Relaxed structures from a DFT study of one Sb atom on free-standing monolayer 1H-MoS2 with O in place of one S of the upper face

They can include metastable forms and reference structures, such as a clean host or a free molecule. Learned potentials proposed many of the starting structures, and made any amorphous part.

A slab (Mo27OS53Sb, net moment 1 μB), relaxed in r2SCAN+rVV10:
82
Lattice="14.2758 8.2421 0 -14.2758 8.2421 0 0 0 17" pbc="T T F"
S -0.001 0.022 5.688
S -1.598 2.765 5.839
S 1.596 2.765 5.839
S -11.103 8.276 5.839
S 11.101 8.276 5.839
S -1.578 13.752 5.839
S 1.576 13.752 5.839
S -4.766 2.773 5.877
S 4.764 2.773 5.877
S -9.515 5.515 5.871
S -6.346 5.519 5.889
S -3.176 5.514 5.884
S -0.001 5.52 5.871
S 3.174 5.514 5.884
S 6.344 5.519 5.889
S 9.513 5.515 5.871
S -7.933 8.268 5.884
S -4.76 8.264 5.895
S -1.589 8.263 5.889
S 1.587 8.263 5.889
S 4.757 8.264 5.895
S 7.931 8.268 5.884
S -6.344 11.011 5.889
S -3.17 11.011 5.884
S -0.001 11.004 5.877
S 3.168 11.011 5.884
S 6.342 11.011 5.889
Mo -1.523 0.901 7.34
Mo 1.521 0.901 7.34
Mo -0.001 14.749 7.34
Mo -6.346 3.685 7.443
Mo -3.167 3.668 7.426
Mo -0.001 3.663 7.402
Mo 3.165 3.668 7.426
Mo 6.344 3.685 7.443
Mo -11.123 6.444 7.402
Mo -7.941 6.436 7.439
Mo -4.758 6.428 7.447
Mo -1.586 6.423 7.439
Mo 1.584 6.423 7.439
Mo 4.756 6.428 7.447
Mo 7.939 6.436 7.439
Mo 11.121 6.444 7.402
Mo -9.537 9.183 7.426
Mo -6.35 9.181 7.447
Mo -3.171 9.183 7.447
Mo -0.001 9.18 7.443
Mo 3.168 9.183 7.447
Mo 6.348 9.181 7.447
Mo 9.535 9.183 7.425
Mo -4.752 11.933 7.439
Mo -1.575 11.942 7.425
Mo 1.573 11.942 7.425
Mo 4.75 11.933 7.439
O -0.001 0.022 8.422
S -1.553 2.696 8.952
S 1.551 2.696 8.952
S -4.747 2.762 8.99
S 4.745 2.762 8.99
S -9.547 5.534 8.982
S -6.353 5.518 8.999
S -3.165 5.494 8.994
S -0.001 5.483 8.982
S 3.163 5.494 8.994
S 6.351 5.518 8.999
S 9.545 5.534 8.982
S -11.186 8.271 8.952
S -7.956 8.268 8.994
S -4.76 8.264 9.003
S -1.585 8.258 8.999
S 1.583 8.258 8.999
S 4.757 8.264 9.003
S 7.954 8.268 8.994
S 11.183 8.271 8.952
S -6.341 11.017 8.999
S -3.158 11.03 8.994
S -0.001 11.027 8.99
S 3.156 11.03 8.994
S 6.339 11.017 8.999
S -1.541 13.826 8.951
S 1.538 13.826 8.951
Sb -0.003 0.016 11.313

A slab (Mo27OS53Sb, net moment 1 μB), relaxed in r2SCAN+rVV10:
82
Lattice="14.2758 8.2421 0 -14.2758 8.2421 0 0 0 17" pbc="T T F"
Sb -1.71 2.812 5.736
S 14.269 8.239 7.96
S -1.595 2.737 8.124
S 1.59 2.747 8.115
S 4.761 2.751 8.142
S -9.516 5.494 8.13
S -3.179 5.497 8.143
S 0.002 5.488 8.138
S 9.514 5.494 8.134
S -7.936 8.246 8.145
S 7.936 8.245 8.146
S -11.11 8.258 8.108
S 11.11 8.257 8.106
S -3.169 10.99 8.145
S -0.002 10.983 8.139
S 3.167 10.989 8.145
S 6.339 10.988 8.148
S 9.505 10.994 8.135
S -1.576 13.731 8.107
S 1.575 13.73 8.104
S -6.348 5.498 8.15
S 3.173 5.491 8.151
S 6.343 5.497 8.151
S -4.761 8.246 8.153
S -1.587 8.237 8.151
S 1.586 8.239 8.152
S 4.758 8.241 8.155
S -6.345 10.99 8.15
Mo 1.517 0.879 9.618
Mo 12.746 9.088 9.631
Mo 0.003 14.724 9.613
Mo 3.166 3.645 9.695
Mo -3.192 3.659 9.689
Mo 0.023 3.663 9.695
Mo 6.344 3.664 9.705
Mo -7.942 6.414 9.699
Mo -4.758 6.412 9.707
Mo -1.584 6.397 9.702
Mo 1.581 6.403 9.706
Mo 4.757 6.407 9.71
Mo 7.939 6.413 9.7
Mo 11.118 6.423 9.668
Mo -9.536 9.161 9.69
Mo -6.352 9.159 9.707
Mo -3.172 9.161 9.707
Mo -0.001 9.158 9.705
Mo 3.17 9.161 9.708
Mo 6.348 9.159 9.707
Mo 9.539 9.163 9.69
Mo -4.753 11.91 9.7
Mo -1.577 11.919 9.69
Mo 1.574 11.919 9.689
Mo 4.75 11.912 9.698
Mo 7.927 11.902 9.704
Mo 3.154 14.661 9.663
O 0.011 16.473 10.693
S -1.563 2.682 11.203
S 1.564 2.674 11.23
S -9.546 5.51 11.242
S 9.542 5.508 11.245
S -11.179 8.245 11.214
S 11.168 8.241 11.231
S -1.544 13.798 11.215
S 1.546 13.796 11.215
S -6.353 5.497 11.258
S -3.17 5.481 11.26
S 0 5.478 11.264
S 3.164 5.475 11.26
S 6.351 5.496 11.262
S -7.954 8.245 11.255
S -4.761 8.245 11.263
S -1.586 8.236 11.259
S 1.584 8.24 11.262
S 4.759 8.244 11.264
S 7.953 8.247 11.254
S -9.527 10.981 11.255
S -6.342 10.994 11.26
S -3.16 11.006 11.256
S -0.001 11.004 11.253
S 3.158 11.007 11.255
S 6.337 10.994 11.259
S 9.521 10.983 11.258

A slab (Mo27OS53Sb, net moment 1 μB), relaxed in r2SCAN+rVV10:
82
Lattice="14.2758 8.2421 0 -14.2758 8.2421 0 0 0 17" pbc="T T F"
Sb -0.004 2.102 5.403
S -0.001 16.476 8.283
S -1.6 2.738 8.438
S 1.597 2.738 8.438
S -11.106 8.251 8.434
S 11.104 8.25 8.434
S -1.574 13.728 8.439
S 1.572 13.728 8.439
S -6.346 5.493 8.483
S -3.176 5.487 8.479
S -0.001 5.495 8.462
S 3.174 5.487 8.479
S 6.344 5.493 8.483
S -7.935 8.242 8.478
S -4.76 8.238 8.488
S -1.589 8.237 8.483
S 1.587 8.237 8.483
S 4.758 8.239 8.488
S 7.933 8.242 8.478
S -9.513 10.99 8.472
S -6.344 10.985 8.483
S -3.169 10.986 8.479
S -0.001 10.98 8.473
S 3.167 10.986 8.479
S 6.342 10.985 8.483
S 9.511 10.99 8.472
S -4.763 13.731 8.464
S 4.76 13.731 8.464
Mo -12.758 9.116 9.939
Mo 12.756 9.116 9.939
Mo -0.001 14.725 9.948
Mo -3.168 3.643 10.027
Mo -0.001 3.639 9.994
Mo 3.166 3.643 10.027
Mo -7.941 6.41 10.032
Mo -4.759 6.403 10.041
Mo -1.586 6.397 10.032
Mo 1.584 6.397 10.032
Mo 4.757 6.403 10.041
Mo 7.939 6.41 10.032
Mo -9.537 9.157 10.021
Mo -6.351 9.155 10.04
Mo -3.171 9.157 10.041
Mo -0.001 9.154 10.037
Mo 3.169 9.157 10.041
Mo 6.348 9.155 10.041
Mo 9.535 9.157 10.021
Mo -7.932 11.902 10.038
Mo -4.753 11.907 10.032
Mo -1.576 11.916 10.023
Mo 1.574 11.916 10.023
Mo 4.751 11.907 10.033
Mo 7.93 11.902 10.038
Mo -3.155 14.659 9.995
Mo 3.153 14.659 9.995
O -0.001 16.481 11.016
S -1.553 2.674 11.546
S 1.551 2.674 11.546
S -11.182 8.245 11.544
S 11.18 8.245 11.544
S -1.546 13.795 11.548
S 1.544 13.795 11.548
S -6.353 5.493 11.593
S -3.165 5.472 11.59
S -0.001 5.458 11.574
S 3.163 5.472 11.59
S 6.351 5.493 11.593
S -7.955 8.242 11.588
S -4.76 8.239 11.596
S -1.585 8.231 11.592
S 1.583 8.231 11.593
S 4.758 8.239 11.597
S 7.953 8.242 11.588
S -9.53 10.978 11.587
S -6.341 10.991 11.593
S -3.16 11.003 11.589
S -0.001 11 11.586
S 3.158 11.003 11.589
S 6.339 10.991 11.593
S 9.528 10.978 11.587
S -4.731 13.75 11.575
S 4.729 13.75 11.575

A slab (Mo27OS53Sb, net moment 1 μB), relaxed in r2SCAN+rVV10:
82
Lattice="14.2758 8.2421 0 -14.2758 8.2421 0 0 0 17" pbc="T T F"
S 0.047 0.054 6.331
S -1.585 13.74 6.323
S 1.589 13.755 6.347
S -4.733 2.771 6.393
S -9.504 5.52 6.377
S -6.34 5.522 6.396
S -3.163 5.495 6.415
S 6.344 5.489 6.405
S 9.512 5.504 6.361
S -1.593 8.242 6.387
S 1.588 8.232 6.397
S -7.969 8.284 6.443
S -4.776 8.255 6.401
S 4.769 8.26 6.371
S 7.953 8.26 6.372
S 11.133 8.288 6.369
S -6.373 11.001 6.415
S -3.187 10.995 6.365
S 0 10.989 6.354
S 3.176 11.004 6.359
S 6.365 11.012 6.365
S -1.536 2.765 6.466
S 4.713 2.769 6.506
S 0.016 5.477 6.472
S 3.163 5.482 6.463
S -11.151 8.31 6.521
S 1.596 2.686 6.713
Mo -6.336 3.679 7.939
Mo 7.946 6.43 7.933
Mo 11.114 6.427 7.899
Mo 12.727 9.116 7.944
Mo -3.176 9.178 7.939
Mo -0.002 9.178 7.932
Mo 3.178 9.185 7.928
Mo 6.363 9.183 7.921
Mo 9.537 9.174 7.936
Mo -4.755 11.923 7.934
Mo -1.587 11.919 7.902
Mo 1.578 11.923 7.908
Mo 4.767 11.916 7.919
Mo 3.18 14.631 7.946
Mo -0.025 14.68 7.864
Mo -3.166 3.666 7.977
Mo 6.348 3.684 7.999
Mo -7.929 6.422 7.96
Mo -4.756 6.424 7.96
Mo -1.596 6.438 7.97
Mo 1.593 6.448 8.007
Mo 4.786 6.455 7.951
Mo -6.347 9.174 7.975
Mo -0.008 3.712 8.097
Mo 3.191 3.734 8.114
Mo -9.519 9.177 8.053
Mo -12.801 9.026 8.176
O -0.139 16.326 9.001
S -1.575 13.763 9.449
S -4.764 2.75 9.508
S -6.341 5.499 9.508
S -3.181 5.508 9.527
S 6.379 5.544 9.517
S 9.543 5.52 9.476
S 11.131 8.228 9.492
S -4.746 8.261 9.513
S -1.591 8.289 9.503
S 1.591 8.313 9.511
S 4.781 8.301 9.487
S 7.948 8.264 9.484
S -6.315 11.014 9.524
S -3.16 11.02 9.481
S -0.005 11.02 9.469
S 3.167 11.02 9.472
S 6.35 11.004 9.482
S 4.766 13.713 9.498
S 1.537 13.758 9.467
S -1.604 2.692 9.556
S 4.791 2.768 9.62
S -0.033 5.608 9.591
S 3.242 5.652 9.573
S -11.038 8.114 9.564
S -7.902 8.233 9.553
Sb 1.654 3.524 10.562
S 1.196 1.26 10.677

A slab (Mo27OS53Sb, net moment 1 μB), relaxed in r2SCAN+rVV10:
82
Lattice="14.2758 8.2421 0 -14.2758 8.2421 0 0 0 17" pbc="T T F"
S 1.614 3.037 5.66
S -0.02 5.583 5.937
S 3.215 5.6 5.939
S -4.751 2.795 6.047
S -1.603 2.753 5.995
S -3.162 5.519 6.044
S 6.346 5.541 6.028
S 9.497 5.518 6.022
S -4.739 8.262 6.047
S -1.571 8.291 6.045
S 1.597 8.329 6.036
S 7.919 8.288 6.034
S 11.083 8.277 6.006
S -9.47 11.014 6.02
S -6.341 11.022 6.039
S -3.171 11.009 6.044
S -1.61 13.727 6.012
S -0.013 16.465 6.02
S -9.499 5.525 6.109
S -6.332 5.527 6.076
S -7.919 8.266 6.076
S 4.757 8.317 6.051
S 6.351 11.037 6.076
S 0.037 11.05 6.093
S 3.151 11.069 6.115
S -11.051 8.217 6.17
S 1.598 13.797 6.172
Mo 0.048 3.764 7.434
Mo 3.165 3.787 7.444
Sb 1.638 1.426 7.506
Mo 1.595 6.445 7.528
Mo -6.32 3.693 7.626
Mo -3.136 3.687 7.593
Mo 6.348 3.72 7.591
Mo -4.729 6.437 7.614
Mo -1.561 6.441 7.581
Mo 11.082 6.433 7.57
Mo 4.756 6.463 7.579
Mo 7.924 6.452 7.584
Mo -6.312 9.192 7.604
Mo -3.159 9.183 7.604
Mo 0.006 9.195 7.616
Mo 3.174 9.205 7.627
Mo 6.351 9.194 7.613
Mo 9.512 9.189 7.586
Mo 12.658 9.163 7.553
Mo -4.763 11.936 7.592
Mo -1.606 11.928 7.613
Mo -0.123 14.65 7.599
Mo -11.018 6.381 7.737
Mo -7.899 6.436 7.654
Mo -9.443 9.241 7.652
Mo 4.785 11.935 7.658
Mo 1.574 11.963 7.7
O 13.885 8.055 8.8
S -1.437 2.755 9.075
S 4.68 2.862 9.119
S 0.068 5.468 9.088
S 3.128 5.494 9.093
S 6.338 5.546 9.144
S 9.503 5.532 9.138
S 1.588 8.239 9.145
S 11.09 8.275 9.126
S -4.713 2.768 9.158
S -6.292 5.519 9.189
S -3.124 5.511 9.154
S -7.843 8.301 9.186
S -4.73 8.271 9.165
S -1.572 8.252 9.158
S 4.76 8.265 9.165
S 7.94 8.271 9.153
S -6.347 11.036 9.152
S -3.188 11.01 9.161
S -0.031 11.009 9.194
S 3.181 11.015 9.213
S 6.381 11.001 9.19
S -1.666 13.743 9.171
S -9.425 5.466 9.254
S 1.521 13.878 9.305
S -10.708 8.114 9.431
Mo -12.986 8.121 9.747
S 1.082 1.257 11.34

A slab (Mo27OS53Sb, net moment 1 μB), relaxed in r2SCAN+rVV10:
82
Lattice="14.2758 8.2421 0 -14.2758 8.2421 0 0 0 17" pbc="T T F"
S -2.063 13.466 6.648
S 0.072 0.26 6.669
S 1.595 3.093 6.719
S -1.611 2.813 6.848
S 4.995 13.593 6.835
S 4.712 2.755 6.886
S -6.275 5.427 6.912
S 9.333 5.429 6.915
S -3.176 5.496 6.905
S 6.269 5.487 6.916
S -0.039 5.636 6.866
S 3.164 5.626 6.884
S -11.18 8.204 6.886
S -7.967 8.194 6.908
S -4.828 8.184 6.918
S 7.938 8.208 6.932
S 11.129 8.223 6.927
S -1.637 8.273 6.913
S 1.565 8.312 6.92
S 4.769 8.268 6.929
S -6.446 10.936 6.914
S -3.334 10.871 6.916
S 6.413 10.917 6.926
S 9.538 10.942 6.921
S -0.035 11.01 6.949
S 3.22 10.966 6.923
S 1.844 13.659 6.866
Mo 1.554 1.408 8.299
Mo 1.309 15.493 8.333
Mo -1.501 1 8.374
Mo -0.017 3.804 8.392
Mo 3.139 3.795 8.421
Mo -10.726 6.207 8.444
Mo -9.565 9.155 8.43
Mo 6.263 3.645 8.467
Mo -3.156 3.663 8.456
Mo -7.845 6.331 8.474
Mo 10.884 6.319 8.482
Mo -4.752 6.366 8.48
Mo 7.83 6.379 8.489
Mo -1.614 6.452 8.461
Mo 1.561 6.485 8.455
Mo 4.728 6.45 8.479
Mo -6.416 9.109 8.476
Mo -3.267 9.086 8.485
Mo 6.376 9.126 8.497
Mo 9.546 9.119 8.481
Mo -0.047 9.179 8.481
Mo 3.183 9.172 8.489
Mo -4.894 11.835 8.485
Mo -1.792 11.757 8.493
Mo 4.856 11.84 8.487
Mo 1.639 11.853 8.476
Mo 7.98 11.854 8.488
Sb -0.777 14.183 8.514
O 0.144 0.372 9.413
S -11.281 8.225 9.885
S 4.666 2.736 9.994
S -1.533 2.764 9.976
S 1.548 2.97 10.018
S -3.155 5.477 10.03
S 6.256 5.469 10.044
S -0.029 5.57 10.006
S 3.138 5.572 10.024
S -8.009 8.209 10.012
S -4.837 8.182 10.045
S -1.632 8.249 10.04
S 11.219 8.239 9.971
S 1.558 8.282 10.032
S -6.464 10.934 10.041
S 9.571 10.947 10.033
S -0.027 11.004 10.021
S 3.209 10.979 10.05
S 1.788 13.734 10.001
S -9.315 5.38 10.109
S -6.281 5.436 10.053
S 9.337 5.429 10.057
S 7.954 8.207 10.053
S 4.76 8.254 10.053
S -3.34 10.864 10.06
S 6.413 10.928 10.061
S -2.072 13.456 10.352

A slab (Mo27OS53Sb, net moment 1 μB), relaxed in r2SCAN+rVV10:
82
Lattice="14.2758 8.2421 0 -14.2758 8.2421 0 0 0 17" pbc="T T F"
S -1.592 13.701 5.596
Sb -1.545 13.753 7.813
S 0.034 0.042 8.057
S -1.596 2.749 8.229
S 1.606 2.756 8.236
S 9.472 5.479 8.246
S -11.087 8.264 8.243
S 11.085 8.265 8.224
S 1.63 13.74 8.209
S -4.769 2.754 8.271
S 4.763 2.752 8.282
S -9.498 5.494 8.268
S -6.345 5.493 8.29
S -3.178 5.489 8.279
S -0.001 5.501 8.264
S 3.173 5.494 8.284
S 6.329 5.494 8.289
S -7.933 8.244 8.289
S -4.77 8.231 8.292
S -1.593 8.232 8.283
S 1.589 8.236 8.28
S 4.756 8.242 8.29
S 7.921 8.247 8.282
S -6.355 10.983 8.291
S -3.203 10.962 8.258
S 0 10.965 8.255
S 3.177 10.987 8.274
S 6.343 10.988 8.287
Mo -1.511 0.879 9.72
Mo 1.532 0.898 9.741
Mo 0.072 14.764 9.706
Mo -3.168 3.644 9.82
Mo 0.002 3.647 9.794
Mo 3.166 3.653 9.83
Mo 6.337 3.664 9.847
Mo -11.101 6.423 9.799
Mo -7.934 6.412 9.843
Mo -4.758 6.4 9.847
Mo -1.588 6.397 9.833
Mo 1.581 6.403 9.835
Mo 4.75 6.41 9.848
Mo 7.924 6.409 9.835
Mo 11.053 6.416 9.781
Mo -9.53 9.164 9.834
Mo -3.182 9.151 9.84
Mo 0.001 9.152 9.832
Mo 3.166 9.161 9.839
Mo 6.343 9.159 9.845
Mo 9.53 9.165 9.819
Mo -4.756 11.91 9.829
Mo -1.609 11.865 9.804
Mo 1.576 11.927 9.8
Mo 4.754 11.912 9.835
Mo 7.93 11.903 9.842
Mo -6.352 9.153 9.85
O 0.002 0.03 10.798
S -1.538 13.797 11.236
S -1.553 2.668 11.333
S 11.182 8.244 11.33
S 1.556 13.792 11.335
S 1.553 2.688 11.351
S 4.744 2.744 11.397
S -9.539 5.508 11.384
S -6.349 5.49 11.402
S -3.162 5.467 11.391
S -0.003 5.462 11.377
S 3.158 5.48 11.396
S 6.341 5.499 11.402
S 9.526 5.506 11.383
S -7.952 8.243 11.401
S -4.761 8.234 11.404
S -1.585 8.234 11.389
S 1.58 8.239 11.393
S 4.751 8.248 11.401
S 7.951 8.246 11.388
S -11.178 8.252 11.35
S -6.341 10.995 11.397
S -3.169 10.993 11.393
S -0.003 11.006 11.37
S 3.146 11.013 11.378
S 6.337 10.993 11.398
S 9.531 10.979 11.387

A slab (Mo27OS53Sb, net moment 1 μB), relaxed in r2SCAN+rVV10:
82
Lattice="14.2758 8.2421 0 -14.2758 8.2421 0 0 0 17" pbc="T T F"
S -4.782 2.76 6.369
S -1.598 2.783 6.439
S 4.733 2.761 6.44
S -9.522 5.497 6.377
S -6.349 5.518 6.364
S -3.177 5.535 6.383
S -0.003 5.467 6.449
S 3.145 5.458 6.446
S 6.331 5.49 6.42
S 9.539 5.51 6.45
S 1.561 8.224 6.42
S 4.727 8.213 6.395
S 7.893 8.225 6.384
S 11.065 8.233 6.44
S -7.928 8.267 6.39
S -4.75 8.283 6.395
S -1.589 8.255 6.419
S -6.343 11.02 6.42
S -3.155 11.031 6.445
S -0.025 11.005 6.439
S 3.152 10.974 6.389
S 6.322 10.98 6.364
S 1.566 2.683 6.511
S -11.123 8.26 6.45
S 1.56 13.745 6.45
S -1.542 13.787 6.511
S -0.062 0.035 6.622
Mo -6.371 3.678 7.916
Mo -3.222 3.716 7.938
Mo -7.927 6.418 7.929
Mo -4.77 6.439 7.935
Mo 6.313 9.153 7.936
Mo 9.446 9.173 7.939
Mo 4.754 11.898 7.929
Mo -1.743 1.006 8.034
Mo 3.152 3.644 8.027
Mo -0.021 3.655 8.039
Mo 6.338 3.669 7.983
Mo -11.073 6.392 7.97
Mo -1.601 6.422 7.973
Mo 1.574 6.404 7.995
Mo 4.741 6.399 7.977
Mo 7.914 6.417 7.974
Mo 11.099 6.433 8.039
Mo 3.159 9.145 7.955
Mo -9.49 9.16 7.977
Mo -6.341 9.175 7.955
Mo -3.172 9.178 7.976
Mo -0.009 9.161 7.982
Mo -4.76 11.918 7.995
Mo -1.581 11.931 8.026
Mo 1.597 11.881 7.977
Mo -12.648 9.088 8.088
Mo 0.08 14.651 8.087
S -4.816 2.78 9.485
S -9.483 5.474 9.499
S -6.354 5.502 9.48
S -3.213 5.53 9.51
S 6.333 5.501 9.536
O -13.619 7.863 9.49
S -7.902 8.231 9.509
S -1.598 8.248 9.534
S 1.583 8.248 9.534
S 4.744 8.243 9.513
S -4.766 8.253 9.512
S 7.879 8.259 9.511
S -6.351 10.988 9.534
S 3.195 10.969 9.509
S 6.333 10.993 9.481
S 1.557 2.707 9.611
S -1.682 2.852 9.566
S -0.02 5.518 9.555
S 3.163 5.496 9.556
S 9.487 5.499 9.556
S -10.987 8.205 9.557
S 10.964 8.272 9.567
S -9.505 10.982 9.552
S -3.178 10.996 9.556
S 0.012 10.982 9.551
S 1.675 13.654 9.557
S -1.567 13.78 9.61
Sb -0.748 0.434 10.636

A slab (Mo27OS53Sb, net moment 1 μB), relaxed in r2SCAN+rVV10:
82
Lattice="14.2758 8.2421 0 -14.2758 8.2421 0 0 0 17" pbc="T T F"
S -1.598 8.259 6.45
S 1.596 8.259 6.45
S -1.585 2.761 6.524
S 1.583 2.76 6.525
S -9.559 5.527 6.538
S -6.375 5.507 6.49
S -3.195 5.511 6.462
S -0.001 5.507 6.466
S 3.193 5.511 6.463
S 6.373 5.507 6.49
S 9.557 5.527 6.538
S -7.967 8.256 6.514
S -4.79 8.259 6.468
S 4.788 8.258 6.468
S 7.965 8.256 6.514
S -9.516 10.983 6.509
S -6.349 11.007 6.493
S -3.187 11.01 6.483
S -0.001 11.01 6.482
S 3.185 11.009 6.483
S 6.347 11.007 6.493
S 9.514 10.983 6.508
S -11.149 8.251 6.587
S 11.147 8.251 6.587
S -1.541 13.78 6.623
S 1.539 13.78 6.622
S -0.001 16.448 6.774
Mo -3.193 3.707 8.043
Mo 3.191 3.707 8.043
Mo -4.776 6.432 8.026
Mo -1.596 6.436 8.009
Mo 1.594 6.436 8.009
Mo 4.774 6.431 8.027
Mo -6.359 9.172 8.047
Mo -3.19 9.16 8.018
Mo -0.001 9.158 8.011
Mo 3.187 9.159 8.017
Mo 6.357 9.171 8.047
Mo -6.35 3.679 8.052
Mo -0.001 3.718 8.062
Mo 6.347 3.679 8.052
Mo -7.941 6.425 8.068
Mo 7.939 6.425 8.069
Mo -9.53 9.172 8.095
Mo 9.527 9.172 8.095
Mo -4.766 11.911 8.06
Mo -1.605 11.868 8.068
Mo 1.603 11.868 8.068
Mo 4.764 11.911 8.059
Mo -1.597 1.01 8.155
Mo 1.595 1.009 8.155
Mo 11.109 6.413 8.151
Mo 3.165 14.655 8.15
Mo 0 14.579 8.319
S -4.768 2.786 9.619
S 4.766 2.786 9.619
S -1.622 2.902 9.65
S -9.489 5.483 9.649
S -6.34 5.513 9.604
S -3.184 5.548 9.581
S 3.182 5.547 9.582
S 6.338 5.513 9.604
S 9.487 5.483 9.65
S -0.001 5.567 9.58
S -7.926 8.256 9.627
S -4.766 8.252 9.587
S -1.593 8.252 9.566
S 1.591 8.252 9.566
S 4.764 8.252 9.587
S 7.924 8.257 9.627
S -3.2 10.949 9.604
S -0.001 10.94 9.603
S 3.198 10.949 9.604
S -6.353 10.996 9.61
S 6.351 10.996 9.61
S 1.619 2.902 9.65
S -11.116 8.263 9.696
S 11.113 8.264 9.696
S -1.679 13.584 9.693
S 1.677 13.583 9.692
O 0.002 15.358 10.277
Sb -0.003 0.752 10.55

A slab (Mo27OS53Sb, net moment 1 μB), relaxed in r2SCAN+rVV10:
82
Lattice="14.2758 8.2421 0 -14.2758 8.2421 0 0 0 17" pbc="T T F"
S -0.303 16.264 6.25
S 1.572 3.089 6.391
S -7.698 8.123 6.539
S -1.704 2.781 6.569
S 4.791 2.816 6.622
S 9.442 5.474 6.645
S -0.041 5.589 6.639
S 3.169 5.602 6.629
S 10.912 8.214 6.561
S -1.665 13.659 6.622
S -6.332 5.463 6.705
S -3.179 5.508 6.661
S 6.325 5.497 6.675
S -4.66 8.216 6.658
S 7.844 8.244 6.673
S -1.563 8.273 6.684
S 1.583 8.298 6.7
S 4.726 8.285 6.706
S -6.334 10.99 6.665
S -3.181 10.979 6.677
S 0.01 11.014 6.717
S 3.16 11.033 6.749
S 6.306 11.006 6.72
S 9.447 10.994 6.661
S -9.559 5.522 6.812
S 1.612 13.782 6.795
S -10.948 8.251 7.031
Sb 0.908 1.174 7.698
Mo -0.08 3.738 8.142
Mo 12.51 9.086 8.051
Mo -9.1 9.184 8.081
Mo -3.215 3.655 8.192
Mo 6.334 3.664 8.218
Mo 3.161 3.801 8.189
Mo -4.727 6.4 8.239
Mo -1.598 6.434 8.229
Mo 1.571 6.448 8.227
Mo 4.738 6.435 8.236
Mo 7.891 6.413 8.23
Mo 11.029 6.405 8.168
Mo -6.225 9.126 8.199
Mo 9.447 9.148 8.205
Mo -3.142 9.159 8.244
Mo -4.771 11.906 8.223
Mo -1.625 11.905 8.24
Mo -0.142 14.64 8.154
Mo -7.869 6.407 8.268
Mo -0.005 9.178 8.263
Mo 3.153 9.186 8.282
Mo 6.314 9.168 8.265
Mo 1.558 11.929 8.304
Mo 4.765 11.905 8.312
Mo 7.92 11.891 8.262
Mo 3.183 14.625 8.483
O 13.966 8.146 9.127
Mo -11.337 9.209 9.198
S -1.615 2.662 9.674
S 11.063 8.231 9.725
S 1.584 2.927 9.825
S -6.296 5.481 9.816
S -3.16 5.463 9.783
S -0.027 5.497 9.762
S 3.16 5.545 9.795
S 6.32 5.479 9.788
S 9.489 5.5 9.768
S -7.789 8.246 9.79
S -4.697 8.228 9.801
S -1.58 8.244 9.812
S 1.567 8.249 9.819
S 4.74 8.244 9.821
S 7.905 8.234 9.798
S -9.614 10.906 9.795
S -6.341 10.974 9.762
S -3.194 10.999 9.8
S -0.045 11.003 9.826
S 6.356 10.974 9.845
S 9.517 10.968 9.782
S -1.664 13.775 9.761
S 1.382 13.782 9.828
S -9.416 5.455 9.889
S 3.151 11.006 9.861
S -11.225 7.672 10.75

A slab (Mo27OS53Sb, net moment 1 μB), relaxed in r2SCAN+rVV10:
82
Lattice="14.2758 8.2421 0 -14.2758 8.2421 0 0 0 17" pbc="T T F"
Sb 1.703 2.802 5.736
S -0.001 16.471 7.96
S -1.597 2.738 8.115
S 1.588 2.727 8.124
S -0.009 5.477 8.139
S 3.171 5.486 8.142
S 6.34 5.488 8.149
S -11.117 8.246 8.106
S -7.943 8.235 8.145
S 7.929 8.236 8.145
S 11.103 8.248 8.108
S -9.512 10.983 8.135
S -6.347 10.978 8.147
S -3.174 10.978 8.144
S -0.006 10.973 8.138
S 3.162 10.98 8.145
S 6.338 10.98 8.15
S 9.507 10.984 8.142
S -4.767 13.726 8.13
S -1.582 13.72 8.103
S 1.569 13.721 8.107
S 4.754 13.726 8.133
S -6.35 5.487 8.151
S -3.18 5.481 8.151
S -4.765 8.23 8.155
S -1.594 8.229 8.152
S 1.579 8.227 8.151
S 4.754 8.236 8.152
Mo -12.754 9.078 9.63
Mo 12.752 9.111 9.618
Mo -0.011 14.714 9.612
Mo -3.173 3.635 9.696
Mo 3.185 3.649 9.689
Mo -0.031 3.653 9.696
Mo -7.946 6.403 9.7
Mo -4.764 6.397 9.71
Mo -1.589 6.393 9.706
Mo 1.576 6.387 9.702
Mo 4.751 6.402 9.706
Mo 7.935 6.404 9.698
Mo -6.355 9.149 9.706
Mo -0.007 9.148 9.704
Mo 6.344 9.149 9.706
Mo -9.547 9.152 9.689
Mo -3.177 9.151 9.708
Mo 3.164 9.151 9.706
Mo 9.529 9.151 9.69
Mo -7.934 11.892 9.704
Mo -4.757 11.902 9.698
Mo -1.581 11.909 9.688
Mo 1.569 11.908 9.689
Mo 4.745 11.9 9.699
Mo 7.925 11.896 9.705
Mo -3.161 14.651 9.663
Mo 3.151 14.654 9.668
O -0.019 16.462 10.693
S -1.572 2.664 11.231
S 1.556 2.671 11.203
S -11.175 8.231 11.23
S 11.171 8.235 11.215
S -4.737 13.742 11.242
S 4.727 13.74 11.244
S -1.553 13.786 11.215
S 1.536 13.787 11.214
S -6.359 5.487 11.261
S -3.172 5.466 11.26
S -0.008 5.469 11.264
S 3.163 5.471 11.259
S 6.345 5.487 11.257
S -7.96 8.237 11.253
S -4.766 8.234 11.264
S -1.592 8.23 11.262
S 1.579 8.226 11.258
S 4.754 8.234 11.262
S 7.946 8.235 11.255
S -9.528 10.973 11.258
S -6.344 10.984 11.259
S -3.166 10.997 11.254
S -0.006 10.993 11.252
S 3.153 10.996 11.255
S 6.334 10.984 11.26
S 9.52 10.971 11.256
